Relaxed structures: Fm-3m RbF(100) on R3m BaTiO3(11-20)

3 cells of RbF(100) on 2 of BaTiO3(11-20), with [011] along [1-10-1]; the film is strained by +1.3% and −4.4% in the plane and +0.9% along its normal. The learned potential PET-MAD placed the film on the substrate, for up to three pairs of terminations. DFT then relaxed up to 6 Å on each side of the interface, with the rest of the substrate held and the rest of the film rigid, and the same atoms of each slab alone.

The strained slab of Fm-3m RbF(100) alone (21 F and 21 Rb atoms), relaxed in r2SCAN+rVV10:
42
Lattice="4.0016 0 0 0.0307 11.3289 0 0 0 30.24" pbc="T T F"
F 3.972 1.49 6.719
Rb 1.976 3.378 6.658
F 3.982 5.266 6.719
Rb 1.987 7.154 6.658
F 3.992 9.043 6.719
Rb 1.997 10.931 6.658
Rb 3.972 1.489 9.491
F 1.976 3.379 9.46
Rb 3.982 5.265 9.491
F 1.986 7.155 9.46
Rb 3.993 9.042 9.491
F 1.996 10.931 9.46
F 3.973 1.488 12.303
Rb 1.977 3.376 12.303
F 3.983 5.264 12.303
Rb 1.987 7.152 12.303
F 3.993 9.04 12.303
Rb 1.997 10.929 12.303
Rb 3.973 1.488 15.121
F 1.977 3.376 15.121
Rb 3.983 5.264 15.121
F 1.987 7.152 15.121
Rb 3.993 9.04 15.121
F 1.997 10.929 15.121
F 3.973 1.488 17.939
Rb 1.977 3.376 17.939
F 3.983 5.264 17.939
Rb 1.987 7.152 17.939
F 3.993 9.04 17.939
Rb 1.997 10.929 17.939
Rb 3.98 1.496 20.753
F 1.981 3.384 20.786
Rb 3.99 5.273 20.753
F 1.991 7.16 20.786
Rb 4.001 9.049 20.753
F 2.001 10.937 20.786
F 3.972 1.489 23.521
F 3.982 5.265 23.521
F 3.992 9.042 23.521
Rb 1.976 3.378 23.582
Rb 1.987 7.154 23.582
Rb 1.997 10.93 23.582
